Relaxed structures from a DFT study of these cases:
- an O vacancy with added 2 H near the interface of amorphous HfO2 on amorphous InGa3Zn2O8
- an O vacancy near the interface of amorphous HfO2 on amorphous InGa3Zn2O8

They can include metastable forms and reference structures, such as a clean host or a free molecule. Learned potentials proposed many of the starting structures, and made any amorphous part.

A periodic cell (Ga30H2Hf40In10O159Zn20, charge +2), relaxed in r2SCAN:
261
Lattice="11 0 0 0 11 0 0 0 25.96" pbc="T T T"
O 6.372 8.361 -0.002
Ga 0.906 4.894 0.201
O 0.651 1.424 0.429
Ga 1.89 9.361 0.533
O 4.443 10.94 0.634
O 4.595 5.731 0.742
O 0.627 8.048 0.813
Zn 4.906 1.846 0.939
O 3.519 8.451 0.899
In 9.702 2.433 1.002
O 10.339 5.842 0.963
O 7.745 9.951 1.344
O 1.925 5.611 1.637
O 7.28 5.851 1.72
Zn 7.349 0.832 1.781
Zn 7.193 7.954 1.772
In 9.848 9.834 1.829
O 1.095 10.387 1.881
Ga 1.478 1.345 2.131
O 3.27 1.979 2.059
Zn 5.817 4.55 2.05
Ga 4.632 9.773 2.09
O 6.297 2.608 2.157
Zn 2.788 3.864 2.278
Ga 0.58 6.82 2.289
O 9.155 7.785 2.307
O 9.416 0.879 2.449
In 3.569 6.814 2.433
O 0.916 3.186 2.526
O 8.973 3.684 2.494
Ga 9.009 5.552 2.535
O 5.397 8.105 2.801
O 5.863 0.06 3.035
O 1.779 7.871 3.233
O 4.232 4.778 3.283
O 3.418 10.183 3.415
Zn 4.152 1.042 3.632
Zn 7.665 2.878 3.635
O 10.701 5.8 3.57
Ga 1.555 9.718 3.652
O 1.226 0.775 3.995
Ga 0.452 4.168 4.037
O 10.408 9.642 3.964
O 8.275 6.015 4.282
In 10.152 0.811 4.481
In 9.184 7.917 4.463
Ga 6.827 10.653 4.53
O 3.814 6.947 4.666
Ga 5.667 7.842 4.659
O 7.255 8.898 4.694
O 8.094 0.995 4.929
O 10.361 2.996 4.978
O 1.901 4.733 5.136
Ga 3.735 5.049 5.069
O 3.733 2.021 5.173
O 6.787 3.538 5.165
O 1.812 9.504 5.53
Ga 7.402 5.175 5.645
O 6.093 6.448 5.755
Ga 2.97 8.14 5.79
In 2.032 1.081 5.936
O 5.951 0.277 6.038
Zn 5.205 2.774 6.121
O 4.738 8.735 6.305
O 9.913 7.799 6.403
O 10.851 0.2 6.496
Zn 0.187 9.218 6.607
O 4.353 4.474 6.707
Ga 7.545 1.195 6.764
Ga 10.499 3.304 6.78
Zn 1.696 5.342 7.033
O 1.111 2.488 7.173
O 2.281 7.256 7.23
Ga 4.866 10.37 7.185
O 10.812 5.027 7.284
O 3.195 0.092 7.409
O 8.14 5.245 7.364
Zn 5.857 7.299 7.41
O 9.104 2.293 7.509
Ga 9.596 6.402 7.536
O 6.388 2.319 7.672
O 8.301 10.73 7.726
Ga 9.953 0.6 8.066
O 0.741 9.459 8.517
Ga 4.367 4.505 8.628
O 7.236 7.858 8.591
Zn 1.958 2.733 8.802
In 7.737 3.551 8.843
O 2.493 4.885 8.782
O 4.645 6.595 8.806
O 5.735 10.48 8.835
Ga 3.049 7.434 8.912
Ga 2.275 10.442 8.867
Ga 7.432 9.634 8.979
O 3.944 2.712 9.185
O 10.07 7.102 9.241
Zn 5.473 1.472 9.256
O 6.053 4.616 9.52
O 3.475 9.187 9.505
O 10.093 0.805 9.816
Ga 0.41 8.246 9.851
O 1.92 0.805 9.953
O 9.156 4.244 10.179
In 6.271 6.616 10.207
O 1.793 7.02 10.162
O 7.376 1.876 10.256
O 1.128 3.273 10.498
Ga 1.761 5.102 10.571
Ga 9.593 5.954 10.618
O 8.423 9.871 10.596
Ga 4.674 9.912 10.833
O 6.087 8.676 11.014
Ga 8.629 0.722 11.125
O 4.689 0.806 11.068
Zn 0.472 0.316 11.215
In 2.996 2.179 11.238
O 8.147 6.81 11.315
O 0.537 9.258 11.404
O 3.255 4.351 11.475
O 0.127 5.522 11.535
In 10.336 3.301 11.683
Zn 6.186 2.027 11.8
Ga 7.818 8.648 11.824
O 5.66 6.243 12.242
O 10.033 1.329 12.273
O 4.021 9.345 12.471
O 7.242 0.563 12.619
Ga 4.522 4.866 12.628
O 1.997 1.001 12.752
Ga 0.986 8.211 12.844
O 5.565 3.36 12.96
O 2.031 6.641 13.024
H 9.743 9.781 12.97
Zn 5.409 8.113 13.142
Zn 7.519 5.913 13.169
O 0.756 3.564 13.323
O 9.234 4.636 13.306
O 10.399 7.43 13.397
H 9.27 10.132 13.43
O 7.47 8.116 13.526
Zn 3.027 10.451 13.566
Hf 0.257 5.509 13.715
Hf 0.958 1.833 14.335
O 4.152 5.12 14.448
O 1.817 8.775 14.394
Hf 6.708 0.762 14.512
Hf 3.058 6.917 14.819
Zn 9.1 7.629 14.786
O 7.092 5.121 14.962
O 4.867 7.797 14.98
O 10.091 2.408 15.128
Hf 5.569 3.725 15.117
O 0.158 0.065 15.241
O 4.931 1.776 15.164
O 7.43 2.529 15.169
O 1.574 5.613 15.323
O 5.53 10.332 15.326
O 8.156 10.73 15.346
Hf 8.853 4.072 15.379
O 2.725 10.92 15.37
O 10.074 5.762 15.484
O 2.085 2.609 15.688
Hf 9.522 0.788 16.185
Hf 1.243 9.618 16.25
O 7.926 7.732 16.286
Hf 6.125 8.705 16.415
Hf 4.238 0.418 16.587
O 10.761 8.061 16.642
O 2.491 7.738 16.677
Hf 0.558 6.151 16.984
O 0.031 3.986 17.105
O 5.475 4.029 17.095
O 8.376 4.409 17.366
Hf 1.828 3.149 17.526
O 5.384 7.179 17.584
O 10.209 10.374 17.585
O 5.923 1.14 17.701
O 4.791 9.694 17.735
O 2.304 10.325 17.804
O 9.292 1.816 17.931
Hf 6.782 5.67 17.881
Hf 9.05 8.513 17.883
O 3.467 1.911 18.012
O 2.196 5.083 18.015
O 7.393 9.675 17.98
Hf 3.563 8.111 18.447
O 0.903 1.717 18.65
Hf 9.882 3.676 18.75
Hf 5.306 2.839 18.811
O 10.661 5.83 18.832
O 8.13 6.896 18.794
O 1.587 7.678 19.096
Hf 6.512 0.033 19.338
Hf 10.145 0.506 19.295
Hf 2.665 0.495 19.488
O 6.014 4.838 19.459
O 10.069 8.441 19.637
O 3.778 6.539 19.733
O 6.953 2.148 19.831
Hf 1.722 5.75 19.935
O 4.658 0.946 20.063
O 0.72 3.945 20.146
O 8.69 4.569 20.07
O 3.313 9.499 20.09
O 0.799 10.768 20.247
O 8.43 10.85 20.184
O 4.202 3.445 20.433
Hf 9.423 6.476 20.441
O 9.809 2.193 20.494
Hf 0.872 8.785 20.662
O 6.187 9.772 20.992
O 2.34 1.701 21.181
Hf 4.718 5.336 21.186
Hf 7.688 3.287 21.343
O 0.362 6.775 21.325
O 8.095 7.689 21.382
Hf 0.543 2.459 21.522
O 2.619 5.561 21.745
Hf 4.392 9.053 21.87
Hf 8.14 9.634 21.872
Hf 4.242 2.042 22.021
O 6.622 4.896 21.988
O 5.317 7.186 22.043
O 10.291 9.484 22.007
O 2.317 8.415 22.152
O 9.102 5.56 22.367
O 6.261 2.163 22.499
O 4.196 10.977 22.516
O 4.252 4 22.905
Hf 7.251 6.65 22.939
O 8.731 2.826 23.015
O 0.519 3.574 23.135
Hf 1.671 6.745 23.111
O 0.427 1.006 23.247
O 7.281 8.687 23.544
O 8.707 10.79 23.529
Hf 10.705 10.204 23.798
Hf 9.652 4.444 23.943
O 0.379 8.235 24
O 4.317 8.938 24.019
O 3.216 1.759 24.051
Hf 7.155 2.177 24.401
O 3.166 6.355 24.407
O 0.35 5.822 24.529
O 5.86 5.944 24.483
O 6.108 0.313 24.623
Hf 3.969 10.884 24.552
Hf 1.306 2.213 24.67
O 8.602 6.439 24.665
Hf 4.195 4.48 24.799
O 1.952 10.356 24.961
O 8.103 3.863 25.185
Hf 7.53 9.981 25.182
Hf 4.706 7.468 25.347
O 5.488 3.005 25.389
Hf 10.237 7.389 25.425
O 10.736 3.526 25.529
O 9.647 9.427 25.534
O 2.388 3.843 25.552
Zn 7.262 5.469 25.823
O 8.219 1.208 25.888

A periodic cell (Ga30H2Hf40In10O159Zn20, charge +2), relaxed in r2SCAN:
261
Lattice="11 0 0 0 11 0 0 0 25.96" pbc="T T T"
Ga 0.909 4.89 0.205
O 0.665 1.426 0.419
Ga 1.892 9.36 0.531
O 4.429 10.943 0.625
O 4.597 5.73 0.739
O 0.637 8.038 0.803
Zn 4.903 1.846 0.945
O 3.522 8.453 0.897
In 9.71 2.438 1.006
O 10.342 5.837 0.959
O 7.747 9.959 1.339
O 1.93 5.607 1.639
O 7.28 5.856 1.721
Zn 7.353 0.842 1.774
Zn 7.194 7.96 1.776
In 9.848 9.836 1.826
O 1.093 10.386 1.872
Ga 1.481 1.346 2.129
O 3.272 1.983 2.066
O 6.301 2.612 2.147
Zn 5.823 4.553 2.062
Ga 4.629 9.78 2.088
Zn 2.792 3.865 2.307
Ga 0.58 6.818 2.287
O 9.158 7.787 2.3
O 9.425 0.881 2.436
In 3.569 6.818 2.437
O 0.913 3.189 2.516
O 8.962 3.686 2.49
Ga 9.007 5.552 2.542
O 5.396 8.112 2.797
O 5.855 0.067 3.017
O 1.775 7.876 3.224
O 4.24 4.787 3.289
O 3.412 10.185 3.411
Zn 4.143 1.04 3.649
Zn 7.663 2.872 3.643
O 10.701 5.799 3.566
Ga 1.548 9.721 3.649
O 1.225 0.775 3.986
Ga 0.459 4.17 4.037
O 10.404 9.648 3.954
O 8.274 6.024 4.284
In 10.149 0.818 4.473
In 9.184 7.926 4.464
Ga 6.826 10.665 4.512
O 3.807 6.96 4.661
Ga 5.665 7.859 4.661
O 7.257 8.912 4.677
O 8.082 1.027 4.886
O 10.362 2.999 4.967
O 1.91 4.743 5.125
Ga 3.745 5.07 5.078
O 3.709 2.021 5.184
O 6.768 3.549 5.159
O 1.804 9.508 5.526
Ga 7.395 5.182 5.645
O 6.083 6.456 5.748
Ga 2.97 8.152 5.795
In 2.015 1.064 5.948
O 5.932 0.307 5.999
Zn 5.177 2.792 6.131
O 4.74 8.749 6.282
O 9.911 7.811 6.404
O 10.853 0.205 6.48
Zn 0.191 9.223 6.627
Ga 7.525 1.239 6.726
O 4.351 4.499 6.724
Ga 10.495 3.316 6.771
Zn 1.707 5.353 7.028
O 1.101 2.49 7.165
O 2.304 7.263 7.238
Ga 4.864 10.388 7.158
O 10.819 5.039 7.257
O 3.184 0.078 7.421
O 8.139 5.25 7.357
Zn 5.81 7.273 7.416
O 9.082 2.321 7.479
Ga 9.597 6.402 7.527
O 8.291 10.752 7.634
O 6.369 2.333 7.666
Ga 9.928 0.625 8.031
O 0.767 9.446 8.525
O 7.187 7.877 8.576
Ga 4.373 4.528 8.662
Zn 1.964 2.741 8.785
O 2.486 4.873 8.77
O 5.729 10.482 8.793
In 7.714 3.563 8.852
O 4.636 6.612 8.856
Ga 3.041 7.452 8.939
Ga 7.43 9.66 8.907
Ga 2.296 10.435 8.908
O 3.949 2.718 9.203
O 10.06 7.08 9.234
Zn 5.46 1.447 9.252
O 6.064 4.667 9.533
O 3.489 9.184 9.569
O 10.072 0.864 9.773
Ga 0.382 8.241 9.851
O 1.883 0.8 9.967
O 1.757 7.007 10.148
O 9.127 4.232 10.21
In 6.319 6.702 10.232
O 7.317 1.894 10.259
O 1.092 3.27 10.465
Ga 1.711 5.098 10.541
O 8.34 9.912 10.48
Ga 9.571 5.946 10.627
Ga 4.693 9.881 10.923
Ga 8.578 0.693 11.055
O 4.657 0.775 11.066
Zn 0.401 0.305 11.2
In 2.968 2.173 11.225
O 6.14 8.698 11.21
O 8.188 6.87 11.347
O 3.197 4.357 11.448
O 0.484 9.257 11.401
O 0.098 5.496 11.552
In 10.338 3.246 11.686
Zn 6.119 2.038 11.794
Ga 7.995 8.723 12.011
O 9.938 1.282 12.246
O 5.665 6.178 12.214
O 3.977 9.301 12.533
O 7.161 0.605 12.636
Ga 4.48 4.865 12.563
O 1.996 1.025 12.753
H 9.046 9.614 12.83
Ga 0.852 8.247 12.878
O 5.389 3.295 12.995
O 1.946 6.703 13.022
Zn 5.428 8.051 13.128
Zn 7.504 5.844 13.155
O 0.797 3.527 13.317
O 9.213 4.572 13.342
O 10.354 7.374 13.479
Zn 2.967 10.452 13.553
Hf 0.243 5.468 13.715
O 7.388 7.832 13.663
H 8.683 10.12 14.198
Hf 1.141 1.854 14.431
O 4.031 5.194 14.381
O 1.728 8.853 14.411
Hf 6.686 0.745 14.51
Hf 2.962 7.01 14.788
Zn 9.012 7.469 14.842
O 6.998 4.771 14.883
O 4.799 7.8 14.985
Hf 5.268 3.797 15.128
O 8.316 10.456 15.061
O 0.15 0.115 15.201
O 5.026 1.778 15.187
O 10.298 2.481 15.203
O 2.684 0.085 15.339
O 1.547 5.649 15.32
O 7.84 2.072 15.43
Hf 8.851 3.989 15.385
O 5.594 10.311 15.361
O 10.044 5.68 15.519
O 2.279 2.796 15.71
Hf 9.482 0.878 16.087
Hf 1.145 9.658 16.273
O 7.858 7.535 16.404
Hf 6.095 8.6 16.392
Hf 4.24 0.363 16.607
O 10.71 8.043 16.646
O 2.424 7.767 16.675
Hf 0.555 6.149 17
O 5.417 4.024 17.108
O 0.088 3.994 17.159
O 8.369 4.396 17.364
O 10.204 10.374 17.499
Hf 1.884 3.188 17.571
O 5.348 7.119 17.597
O 5.903 1.106 17.708
O 4.773 9.627 17.689
O 2.322 10.345 17.759
O 9.352 1.819 17.885
Hf 6.81 5.669 17.918
Hf 9.031 8.491 17.892
O 7.404 9.698 17.885
O 3.485 1.88 18.015
O 2.222 5.128 18.031
Hf 3.539 8.079 18.441
O 0.941 1.699 18.634
Hf 5.309 2.819 18.82
Hf 9.906 3.669 18.762
O 10.65 5.829 18.85
O 8.098 6.902 18.874
O 1.574 7.674 19.105
Hf 10.177 0.492 19.228
Hf 6.542 0.027 19.332
Hf 2.677 0.487 19.483
O 6.032 4.804 19.482
O 10.064 8.445 19.627
O 6.976 2.128 19.816
O 3.771 6.534 19.759
Hf 1.72 5.751 19.96
O 4.675 0.943 20.067
O 0.747 3.926 20.132
O 8.706 4.556 20.082
O 3.336 9.489 20.065
O 8.461 10.824 20.139
O 0.809 10.746 20.211
O 4.19 3.438 20.428
O 9.835 2.165 20.456
Hf 9.424 6.468 20.464
Hf 0.863 8.782 20.673
O 6.207 9.771 20.973
O 2.341 1.68 21.175
Hf 4.719 5.326 21.199
Hf 7.673 3.291 21.339
O 0.363 6.773 21.337
O 8.122 7.7 21.41
Hf 0.542 2.433 21.518
O 2.617 5.554 21.765
Hf 4.401 9.047 21.858
Hf 8.157 9.645 21.87
Hf 4.24 2.033 22.023
O 6.625 4.899 22.002
O 5.326 7.185 22.038
O 10.306 9.491 22.008
O 2.326 8.415 22.141
O 9.1 5.564 22.375
O 6.259 2.157 22.489
O 4.207 10.968 22.508
O 4.259 3.995 22.907
O 8.731 2.826 22.994
Hf 7.254 6.661 22.952
O 0.51 3.566 23.12
Hf 1.679 6.75 23.125
O 0.436 1.002 23.237
O 7.276 8.704 23.538
O 8.72 10.794 23.527
Hf 10.72 10.202 23.807
Hf 9.656 4.438 23.938
O 3.215 1.748 24.037
O 0.381 8.232 23.997
O 4.32 8.931 24.012
Hf 7.153 2.177 24.397
O 3.172 6.359 24.412
O 0.352 5.817 24.526
O 5.862 5.949 24.485
Hf 3.968 10.875 24.547
O 6.108 0.313 24.62
Hf 1.311 2.217 24.663
O 8.6 6.447 24.669
Hf 4.202 4.484 24.805
O 1.946 10.344 24.949
O 8.1 3.866 25.168
Hf 7.536 9.988 25.18
O 5.486 3 25.383
Hf 10.239 7.385 25.427
Hf 4.712 7.472 25.355
O 10.736 3.524 25.524
O 2.389 3.845 25.535
O 9.654 9.427 25.533
Zn 7.266 5.468 25.826
O 8.224 1.215 25.877
O 6.379 8.366 25.954

A periodic cell (Ga30H2Hf40In10O159Zn20, charge +1, net moment 1 μB), relaxed in r2SCAN:
261
Lattice="11 0 0 0 11 0 0 0 25.96" pbc="T T T"
O 0.622 1.292 0.322
Ga 0.878 4.801 0.258
Ga 1.84 9.307 0.531
O 4.29 10.986 0.628
O 4.523 5.712 0.712
O 0.669 7.916 0.728
O 3.493 8.45 0.887
Zn 4.774 1.883 0.982
In 9.673 2.47 1.038
O 10.28 5.777 0.951
O 7.698 9.951 1.332
Zn 7.274 0.851 1.711
O 1.853 5.506 1.71
O 7.191 5.881 1.672
Zn 7.124 7.966 1.772
In 9.805 9.859 1.79
O 1.035 10.341 1.863
Ga 1.39 1.316 2.064
O 3.153 2.034 2.127
O 6.23 2.627 2.108
Zn 5.742 4.581 2.109
Ga 4.531 9.773 2.06
O 9.14 7.8 2.224
O 0.582 3.077 2.286
Ga 0.508 6.781 2.273
O 9.338 0.89 2.401
O 8.873 3.725 2.531
Ga 8.908 5.6 2.485
In 3.464 6.795 2.458
Zn 2.675 3.838 2.687
O 5.263 8.087 2.809
O 5.76 0.072 2.949
O 1.685 7.888 3.145
O 4.258 4.933 3.361
O 3.345 10.159 3.416
Zn 7.561 2.826 3.616
O 10.579 5.808 3.556
Zn 4.019 0.997 3.663
Ga 1.497 9.705 3.678
Ga 0.185 4.082 3.829
O 10.336 9.687 3.925
O 1.186 0.802 3.966
O 8.127 6.157 4.163
In 10.093 0.844 4.418
In 9.114 7.992 4.411
Ga 6.761 10.679 4.422
O 1.91 4.268 4.526
O 7.149 8.921 4.621
Ga 5.497 7.934 4.655
O 8.006 1.05 4.822
O 3.466 6.963 4.808
O 10.251 2.982 4.963
O 6.582 3.619 5.035
Ga 3.437 5.126 5.117
O 3.674 1.967 5.221
Ga 7.192 5.269 5.413
O 1.69 9.45 5.549
O 5.864 6.484 5.679
O 5.917 0.266 5.952
In 1.887 1.281 5.976
Ga 2.807 8.126 6.044
Zn 5.015 2.99 6.053
O 4.616 8.765 6.282
O 10.841 0.333 6.41
O 9.762 7.985 6.384
Zn 0.086 9.339 6.626
Ga 7.475 1.204 6.673
Ga 10.379 3.48 6.73
O 4.026 4.597 6.785
O 10.612 5.259 7.037
O 7.986 5.281 7.085
Ga 4.772 10.438 7.079
O 0.944 2.646 7.304
O 3.1 0.133 7.416
O 8.981 2.359 7.393
Zn 5.703 7.322 7.366
O 6.246 2.369 7.476
Ga 9.207 6.638 7.496
O 2.089 7.531 7.633
O 8.321 10.8 7.666
Ga 9.941 0.715 7.978
Zn 1.009 5.933 8.061
O 7.453 7.686 8.212
In 7.489 3.788 8.463
O 0.526 9.822 8.575
O 5.787 10.413 8.64
Ga 4.099 4.747 8.693
Ga 7.541 9.489 8.777
O 4.568 6.834 8.864
Ga 2.257 10.451 8.905
Zn 5.328 1.71 8.996
Zn 1.616 2.66 9.021
O 3.678 2.93 9.052
O 10.312 6.926 9.091
O 5.88 4.716 9.41
Ga 2.888 7.521 9.359
O 2.39 5.553 9.463
O 9.227 4.198 9.606
O 10.207 1.183 9.699
O 3.49 9.306 9.693
Ga 10.843 8.672 9.865
O 9.081 9.347 10.027
O 1.989 0.82 10.057
O 7.308 2.257 10.067
In 6.348 6.652 10.087
Ga 9.075 2.46 10.481
Ga 9.724 5.735 10.459
O 6.583 8.872 10.488
Ga 5.04 10.054 10.495
O 1.414 7.85 10.573
O 4.947 0.964 10.702
O 1.337 3.253 10.829
Zn 0.411 0.444 11.093
In 3.269 2.214 11.133
O 8.272 6.673 11.087
Ga 1.946 5.008 11.299
Ga 8.219 8.502 11.406
O 3.669 4.264 11.577
Zn 6.311 2.189 11.719
O 0.031 5.373 11.684
O 0.07 9.6 11.801
O 5.498 6.595 12.004
In 10.556 3.01 12.331
Ga 1.189 8.109 12.449
O 4.932 9.761 12.374
H 6.07 10.852 12.549
Ga 5.022 4.941 12.562
O 6.833 0.525 12.67
O 2.128 6.375 12.781
O 0.359 1.117 13.022
O 3.222 1.236 12.957
Zn 5.775 8.16 13.111
O 5.962 3.461 13.152
O 7.79 8.6 13.185
Zn 10.403 10.413 13.432
O 1.264 3.697 13.495
O 10.72 7.499 13.499
Zn 3.503 10.354 13.47
H 8.03 9.416 13.68
O 9.658 4.221 13.832
Hf 0.227 5.525 13.853
O 2.313 8.727 13.9
Hf 1.925 1.979 14.242
O 4.314 5.288 14.292
Hf 7.152 0.867 14.588
Hf 3.19 6.919 14.606
O 8.804 10.712 14.593
O 4.998 7.911 14.867
Zn 9.672 7.848 15.053
O 0.167 10.283 15.194
O 5.483 1.813 15.27
Hf 5.175 3.781 15.311
O 1.639 5.771 15.303
O 2.965 10.949 15.31
O 8.549 2.155 15.383
O 6.117 10.404 15.444
O 3.105 3.025 15.584
Hf 8.852 4.198 15.709
O 6.969 4.868 15.662
O 10.054 5.906 15.661
O 0.739 1.752 15.9
Hf 9.985 0.763 16.092
O 8.087 8.033 16.088
Hf 1.644 9.435 16.134
Hf 6.172 8.589 16.443
Hf 4.558 0.429 16.54
O 2.727 7.671 16.547
O 10.95 8.058 16.752
O 0.009 3.987 16.974
Hf 0.665 6.123 17.08
Hf 1.846 2.966 17.254
O 5.248 3.932 17.302
O 4.649 9.6 17.489
O 5.458 7.046 17.588
O 9.838 10.359 17.564
O 8.428 4.229 17.691
O 6.018 1.043 17.806
O 2.078 10.217 17.834
O 3.494 1.706 17.907
O 9.607 1.803 17.857
Hf 6.764 5.433 17.924
Hf 9.019 8.467 17.916
O 2.171 4.837 18.017
O 7.242 9.46 18.139
Hf 3.636 7.946 18.453
O 1.046 1.764 18.734
O 8.163 6.751 18.689
Hf 5.267 2.705 18.948
Hf 10.069 3.601 18.851
O 10.725 5.707 18.87
O 1.659 7.479 18.988
Hf 10.174 0.441 19.256
Hf 2.659 0.445 19.435
Hf 6.571 10.955 19.465
O 6.143 4.593 19.603
O 10.121 8.337 19.602
O 3.844 6.342 19.687
O 6.985 2.02 19.89
Hf 1.781 5.583 19.957
O 3.392 9.357 20.009
O 4.652 0.878 20.069
O 8.85 4.457 20.215
O 0.817 10.667 20.189
O 8.493 10.749 20.182
O 0.722 3.892 20.308
O 9.853 2.061 20.477
O 4.123 3.381 20.479
Hf 9.454 6.403 20.458
Hf 0.918 8.684 20.586
O 6.223 9.751 21.09
O 2.342 1.567 21.189
Hf 7.635 3.266 21.334
Hf 4.731 5.255 21.273
O 0.408 6.703 21.28
O 8.083 7.631 21.324
Hf 0.543 2.312 21.554
O 2.655 5.538 21.775
Hf 4.392 8.993 21.884
Hf 8.218 9.56 21.891
O 5.32 7.142 22.009
O 10.354 9.408 21.976
Hf 4.189 1.976 22.085
O 6.631 4.856 22.082
O 2.31 8.368 22.116
O 9.141 5.623 22.419
O 6.21 2.112 22.506
O 4.17 10.913 22.513
O 4.235 3.953 22.945
O 8.683 2.815 22.993
Hf 7.28 6.629 22.962
O 0.47 3.497 23.126
Hf 1.639 6.697 23.127
O 0.446 0.929 23.223
O 8.761 10.725 23.518
O 7.345 8.633 23.553
Hf 10.759 10.124 23.802
Hf 9.637 4.395 23.946
O 3.183 1.681 24.04
O 0.33 8.141 23.963
O 4.316 8.878 23.999
Hf 7.093 2.156 24.409
O 3.141 6.345 24.401
O 0.335 5.75 24.543
O 5.838 5.941 24.474
O 6.071 0.256 24.625
Hf 3.923 10.811 24.555
Hf 1.27 2.185 24.655
O 8.563 6.371 24.697
Hf 4.149 4.47 24.848
O 1.907 10.217 24.901
O 8.085 3.805 25.203
Hf 7.537 9.975 25.177
O 5.434 2.972 25.383
Hf 10.206 7.325 25.429
Hf 4.688 7.433 25.372
O 10.703 3.466 25.514
O 2.344 3.802 25.5
O 9.664 9.385 25.538
O 8.187 1.167 25.845
Zn 7.205 5.393 25.812
O 6.327 8.387 25.945
